Relaxed crystal structures

MnFeO2(OH) (P21/m), relaxed in r2SCAN+U+rVV10:
{"group": "P2_1/m", "cell": {"a": 5.182, "b": 3.071, "c": 7.47, "beta": 87.79}, "sites": [["Fe", "2e", 0.2433, 0.25, -0.0209], ["Mn", "2e", 0.3776, 0.75, 0.3338], ["O", "2e", 0.556, 0.25, 0.1497], ["O", "2e", 0.0923, 0.75, 0.1372], ["O", "2e", 0.7286, 0.75, 0.4863], ["H", "2e", 0.88, 0.75, 0.4069]]}

MnFeO2(OH) (P-3m1), relaxed in r2SCAN+U+rVV10:
{"group": "P-3m1", "cell": {"a": 3.277, "c": 13.193}, "sites": [["Fe", "2d", "1/3", "2/3", 0.1052], ["O", "2d", "2/3", "1/3", 0.073], ["O", "2d", "1/3", "2/3", 0.2442], ["Mn", "2c", 0, 0, 0.3244], ["O", "2d", "2/3", "1/3", 0.4078], ["H", "2d", "2/3", "1/3", 0.4809]]}

MnFeO2(OH) (Pna21), relaxed in r2SCAN+U+rVV10:
{"group": "Pna2_1", "cell": {"a": 10.605, "b": 4.96, "c": 9.102}, "sites": [["Fe", "4a", 0.896, 1.0184, 0.25], ["Fe", "4a", 0.7089, 0.438, 0.2584], ["Mn", "4a", 0.6462, 0.9919, 0.4422], ["Mn", "4a", 0.6294, 0.9946, 0.0762], ["O", "4a", 0.7235, 0.8066, 0.2537], ["O", "4a", 0.549, 0.2563, 0.2515], ["O", "4a", 0.7957, 0.2517, 0.1058], ["O", "4a", 0.8027, 0.2513, 0.4059], ["O", "4a", 0.9608, 0.7759, 0.0813], ["O", "4a", 0.9628, 0.7266, 0.396], ["H", "4a", 0.9867, 0.9126, 0.0113], ["H", "4a", 0.9577, 0.5797, 0.3248]]}

MnFeO2(OH) (Pnma), relaxed in r2SCAN+U+rVV10:
{"group": "Pnma", "cell": {"a": 14.578, "b": 3.065, "c": 5.175}, "sites": [["Fe", "4c", -0.0069, 0.25, 0.243], ["Mn", "4c", 0.1747, 0.75, 0.4141], ["O", "4c", 0.0757, 0.25, 0.5676], ["O", "4c", 0.0722, 0.75, 0.0977], ["O", "4c", 0.2378, 0.75, 0.7844], ["H", "4c", 0.185, 0.75, 0.9003]]}

MnFeO2(OH) (Cmc21), relaxed in r2SCAN+U+rVV10:
{"group": "Cmc2_1", "cell": {"a": 9.076, "b": 5.267, "c": 14.393}, "sites": [["Mn", "4a", 0, 0.0172, 0], ["Fe", "8b", 0.3345, -0.0024, -0.0037], ["O", "4a", 0, 0.3648, 0.0738], ["O", "8b", 0.1639, 0.8126, 0.0752], ["Fe", "4a", 0, 0.6718, 0.1636], ["O", "4a", 0, 1.0045, 0.2327], ["O", "8b", 0.1674, 0.495, 0.2326], ["H", "4a", 0, 0.1295, 0.1822], ["H", "8b", 0.2274, 0.4351, 0.1799], ["Mn", "8b", 0.3331, 0.6696, 0.3218], ["O", "4a", 0, 0.3341, 0.4155], ["O", "8b", 0.3182, 0.3341, 0.4185]]}

MnFeO2(OH) (Cmc21), relaxed in r2SCAN+U+rVV10:
{"group": "Cmc2_1", "cell": {"a": 9.102, "b": 5.26, "c": 14.61}, "sites": [["Fe", "4a", 0, 0.0057, 0], ["Fe", "8b", 0.3318, -0.0048, 0.0015], ["O", "4a", 0, 0.3411, 0.0683], ["O", "8b", 0.1615, 0.8278, 0.0714], ["Mn", "4a", 0, 0.6716, 0.1742], ["O", "4a", 0, 1.026, 0.2387], ["O", "8b", 0.1777, 0.4933, 0.2386], ["H", "4a", 0, 0.1432, 0.1869], ["H", "8b", 0.2372, 0.4347, 0.1871], ["Mn", "8b", 0.3337, 0.6716, 0.3252], ["O", "4a", 0, 0.3161, 0.4208], ["O", "8b", 0.3255, 0.3416, 0.4228]]}

MnFeO2(OH) (Pbca), relaxed in r2SCAN+U+rVV10:
{"group": "Pbca", "cell": {"a": 14.581, "b": 6.02, "c": 5.273}, "sites": [["Fe", "8c", -0.0061, 0.1276, 0.2578], ["Mn", "8c", 0.1743, 0.3898, 0.4201], ["O", "8c", 0.0736, 0.1366, 0.5898], ["O", "8c", 0.0748, 0.6161, 0.5792], ["O", "8c", 0.2398, 0.8454, 0.735], ["H", "8c", 0.1875, 0.7607, 0.6713]]}

MnFeO2(OH) (I41/a), relaxed in r2SCAN+U+rVV10:
{"group": "I4_1/a", "origin": 2, "cell": {"a": 6.06, "c": 26.19}, "sites": [["Fe", "8c", 0, 0, 0], ["Fe", "8e", 0, 0.25, 0.7914], ["Mn", "16f", -0.0133, 0.5102, 0.3338], ["O", "16f", -0.0044, 0.4783, 0.2498], ["O", "16f", 0.0075, 0.507, 0.0771], ["O", "16f", -0.0076, 0.4986, 0.4161], ["H", "16f", 0.0951, 0.388, 0.091]]}

MnFeO2(OH) (P63mc), relaxed in r2SCAN+U+rVV10:
{"group": "P6_3mc", "cell": {"a": 3.201, "c": 14.801}, "sites": [["O", "2a", 0, 0, 0], ["Fe", "2b", "1/3", "2/3", 0.0392], ["O", "2b", "1/3", "2/3", 0.162], ["Mn", "2b", "2/3", "1/3", 0.2385], ["O", "2a", 0, 0, 0.3094], ["H", "2a", 0, 0, 0.3751]]}

MnFeO2(OH) (Pnnm), relaxed in r2SCAN+U+rVV10:
{"group": "Pnnm", "cell": {"a": 14.494, "b": 5.161, "c": 3.075}, "sites": [["Fe", "2a", 0, 0, 0], ["Fe", "2d", 0, 0.5, 0.5], ["Mn", "4g", 0.1766, 0.1722, 0.5], ["O", "4g", 0.0745, 0.3275, 0], ["O", "4g", 0.0753, 0.8426, 0.5], ["O", "4g", 0.2368, 0.5442, 0.5], ["H", "4g", 0.182, 0.6562, 0.5]]}

MnFeO2(OH) (Pbcn), relaxed in r2SCAN+U+rVV10:
{"group": "Pbcn", "cell": {"a": 14.571, "b": 6.045, "c": 5.272}, "sites": [["Fe", "4c", 0, 0.8716, 0.25], ["Fe", "4c", 0, 0.3813, 0.25], ["Mn", "8d", 0.1749, 0.1409, 0.4068], ["O", "8d", 0.0762, 0.8855, 0.5915], ["O", "8d", 0.0725, 0.368, 0.5743], ["O", "8d", 0.2394, 0.5951, 0.7224], ["H", "8d", 0.1863, 0.5139, 0.6579]]}

MnFeO2(OH) (P-1), relaxed in r2SCAN+U+rVV10:
{"group": "P-1", "cell": {"a": 5.292, "b": 5.289, "c": 14.317, "alpha": 86.87, "beta": 97.19, "gamma": 120.45}, "sites": [["Fe", "2i", 0.3491, 0.6693, 0.0298], ["Fe", "2i", 0.732, 0.3391, 0.1652], ["Fe", "2i", 0.0573, 0.0114, 0.1425], ["O", "2i", 0.3871, 0.0285, 0.0776], ["O", "2i", 1.0075, 0.3351, 0.0786], ["O", "2i", 0.6986, 0.6473, 0.0789], ["O", "2i", 0.787, 0.0354, 0.2409], ["O", "2i", 0.0561, 0.6772, 0.24], ["O", "2i", 0.4063, 0.2965, 0.2395], ["Mn", "2i", 0.4382, -0.0083, 0.3304], ["Mn", "2i", 0.1269, 0.3428, 0.3364], ["Mn", "2i", 0.7646, 0.6762, 0.3227], ["O", "2i", 0.1422, 0.0007, 0.4181], ["O", "2i", 0.4844, 0.6785, 0.4153], ["O", "2i", 0.8049, 0.3462, 0.4115], ["H", "2i", 0.1083, -0.0942, 0.4786], ["H", "2i", 0.5833, 0.7304, 0.479], ["H", "2i", 0.7839, 0.3742, 0.4756]]}

MnFeO2(OH) (C2/c), relaxed in r2SCAN+U+rVV10:
{"group": "C2/c", "cell": {"a": 8.719, "b": 8.638, "c": 13.529, "beta": 111.33}, "sites": [["Mn", "4c", 0.25, 0.25, 0], ["Mn", "4e", 0, 0.8584, 0.25], ["Mn", "8f", 0.658, 0.1077, 0.0972], ["Fe", "8f", 0.3245, -0.0193, 0.1689], ["Fe", "8f", 0.5797, 0.7228, 0.1668], ["O", "8f", 0.0879, -0.0087, 0.1579], ["O", "8f", 0.3134, 0.2151, 0.1693], ["O", "8f", 0.3481, 0.7423, 0.1739], ["O", "8f", 0.5642, 0.9622, 0.1717], ["O", "8f", 0.2476, -0.0012, 0.0034], ["O", "8f", 0.0025, 0.2367, 0.0006], ["H", "8f", 0.1307, 0.9798, 0.9654], ["H", "8f", 0.9678, 0.1428, 0.957]]}

MnFeO2(OH) (Cmc21), relaxed in r2SCAN+U+rVV10:
{"group": "Cmc2_1", "cell": {"a": 3.111, "b": 15.725, "c": 9.752}, "sites": [["Mn", "4a", 0, 0.1134, 0], ["Mn", "4a", 0, 0.2251, 0.2517], ["Fe", "4a", 0, 0.1052, 0.5663], ["Fe", "4a", 0, 0.451, 0.764], ["O", "4a", 0, 0.0028, 0.1453], ["O", "4a", 0, 0.0985, 0.3758], ["O", "4a", 0, 0.2293, 0.8856], ["O", "4a", 0, 0.3352, 0.1275], ["O", "4a", 0, 0.3484, 0.6458], ["O", "4a", 0, 0.4381, 0.3701], ["H", "4a", 0, 0.2682, 0.9634], ["H", "4a", 0, 0.3966, 0.2953]]}

MnFeO2(OH) (Pna21), relaxed in r2SCAN+U+rVV10:
{"group": "Pna2_1", "cell": {"a": 5.33, "b": 9.186, "c": 9.726}, "sites": [["Mn", "4a", 0.1717, 0.1608, 0], ["Mn", "4a", 0.1766, 0.4882, 0.2402], ["Fe", "4a", 0.1615, 0.1545, 0.4344], ["Fe", "4a", 0.1781, 0.8374, 0.2403], ["O", "4a", 0.0046, 0.6718, 0.8747], ["O", "4a", 0.0069, 0.6796, 0.3488], ["O", "4a", 0.0169, 0.9876, 0.3586], ["O", "4a", 0.1451, 0.1664, 0.6268], ["O", "4a", 0.151, 0.8175, 0.6276], ["O", "4a", 0.1559, 0.4835, 0.6106], ["H", "4a", 0.0875, 0.7595, 0.704], ["H", "4a", 0.0941, 0.4266, 0.5324]]}
